Relaxed surfaces of RuN2 (Pnnm)

Miller indices refer to the conventional cell with roughly a = 4.1 Å, b = 4.9 Å, c = 2.7 Å. A slab's termination, or an adsorbate's site, needn't be the most stable one. Unless it was free, the lattice is the bulk crystal's, which may come from another functional.

A (101) slab with N8 beyond the crystal's formula (N24Ru8), relaxed in r2SCAN:
32
Lattice="4.8886 0 0 0 4.8858 0 0 0 26.2442" pbc="T T F"
N 2.346 0.688 6.616
N 0.098 3.131 6.616
N 2.363 0.569 7.718
N 0.081 3.012 7.718
N 4.471 0.818 9.602
N 2.862 3.261 9.602
Ru 2.483 0.361 9.698
Ru 4.849 2.804 9.698
N 1.973 2.406 9.837
N 0.471 4.849 9.837
N 2.83 0.032 11.689
N 4.503 2.475 11.689
Ru 2.49 2.088 12.069
Ru 4.843 4.531 12.069
N 0.487 1.654 12.304
N 1.957 4.097 12.304
N 2.932 1.541 13.94
N 4.401 3.984 13.94
Ru 0.046 1.107 14.175
Ru 2.398 3.55 14.175
N 2.059 0.72 14.556
N 0.386 3.162 14.556
N 4.418 0.789 16.407
N 2.915 3.232 16.407
Ru 2.405 0.391 16.547
Ru 0.039 2.833 16.547
N 2.027 2.377 16.642
N 0.417 4.82 16.642
N 2.526 0.183 18.526
N 4.807 2.625 18.526
N 2.542 0.064 19.628
N 4.791 2.507 19.628

A (101) slab with N12 beyond the crystal's formula (N44Ru16), relaxed in r2SCAN:
60
Lattice="4.8858 0 0 0 9.7771 0 0 0 26.2442" pbc="T T F"
N 0.723 2.544 6.609
N 3.158 4.826 6.628
N 3.179 9.465 6.636
N 0.595 2.531 7.711
N 3.037 4.821 7.73
N 3.042 9.601 7.728
N 0.834 0.417 9.586
N 3.277 2.024 9.589
N 0.836 5.333 9.612
N 3.306 6.923 9.599
Ru 2.82 0.034 9.693
Ru 0.377 2.407 9.684
Ru 2.829 4.935 9.705
N 2.425 2.916 9.84
N 4.871 4.426 9.84
Ru 0.39 7.292 9.817
N 4.876 9.299 9.846
N 2.415 7.796 9.853
N 2.479 0.396 11.685
N 0.034 2.047 11.683
N 2.474 5.294 11.694
N 0.029 6.932 11.719
Ru 4.529 0.041 12.071
Ru 2.086 2.408 12.051
Ru 4.523 4.917 12.058
Ru 2.089 7.301 12.073
N 4.1 2.926 12.293
N 1.657 4.418 12.307
N 4.085 7.821 12.318
N 1.661 9.301 12.305
N 3.977 0.476 13.939
N 1.553 1.956 13.926
N 3.98 5.359 13.937
N 1.538 6.851 13.951
Ru 3.549 2.476 14.171
Ru 1.115 4.86 14.186
Ru 3.552 7.369 14.194
Ru 1.109 9.737 14.173
N 0.723 2.845 14.525
N 3.164 4.483 14.55
N 0.718 7.73 14.561
N 3.159 9.381 14.559
N 0.762 0.478 16.398
N 3.223 1.981 16.391
Ru 0.362 2.485 16.427
N 0.766 5.352 16.404
N 3.213 6.861 16.404
Ru 2.809 4.842 16.539
N 2.332 2.854 16.645
N 4.801 4.444 16.632
Ru 0.375 7.37 16.561
Ru 2.818 9.743 16.551
N 2.36 7.753 16.655
N 4.804 9.36 16.658
N 2.596 0.176 18.516
N 2.601 4.956 18.515
N 0.157 7.246 18.533
N 2.459 0.312 19.608
N 2.48 4.951 19.616
N 0.029 7.233 19.635

A (101) slab with CO added as an adsorbate (CN32ORu16), relaxed in RPBE with the first 24 atoms held:
50
Lattice="4.936 4.9432 0 -4.936 4.9432 0 0 0 21.8142" pbc="T T F"
N -0.442 4.33 6.068
N -2.026 6.801 6.068
N 2.91 6.801 6.068
N -0.442 9.273 6.068
Ru -0.047 1.393 6.304
N 0.475 3.447 6.317
Ru -2.421 3.865 6.304
Ru 2.515 3.865 6.304
N -2.943 5.919 6.317
N 1.993 5.919 6.317
Ru -0.047 6.336 6.304
N 0.475 8.391 6.317
N -0.423 0.971 8.227
N -2.045 3.442 8.227
N 2.891 3.442 8.227
N -0.423 5.914 8.227
Ru -0.011 3.037 8.579
Ru -2.457 5.508 8.579
Ru 2.479 5.508 8.579
Ru -0.011 7.98 8.579
N 1.989 2.602 8.83
N -4.457 5.073 8.83
N 0.479 5.073 8.83
N 1.989 7.545 8.83
N -0.455 2.479 10.492
N -1.986 4.982 10.482
N 2.953 4.988 10.486
N -0.469 7.447 10.472
Ru 0.017 4.541 10.727
Ru -2.487 7.024 10.745
Ru 2.468 7.01 10.73
Ru 0.02 9.498 10.739
N 0.433 1.644 11.084
N 2.047 4.138 11.079
N -2.888 4.153 11.093
N 0.432 6.613 11.062
Ru -2.519 3.74 13.019
Ru 2.403 3.724 13.007
N -0.488 4.153 12.999
Ru 0.032 6.2 12.97
N -2.013 6.612 12.991
N 2.906 6.63 13.009
N -0.498 9.068 12.994
Ru 0.019 1.272 13.244
N 0.436 3.301 13.247
N 1.997 5.742 13.214
N 0.423 8.195 13.214
N -2.892 5.72 13.297
C -0.139 1.136 15.12
O -0.224 1.065 16.279
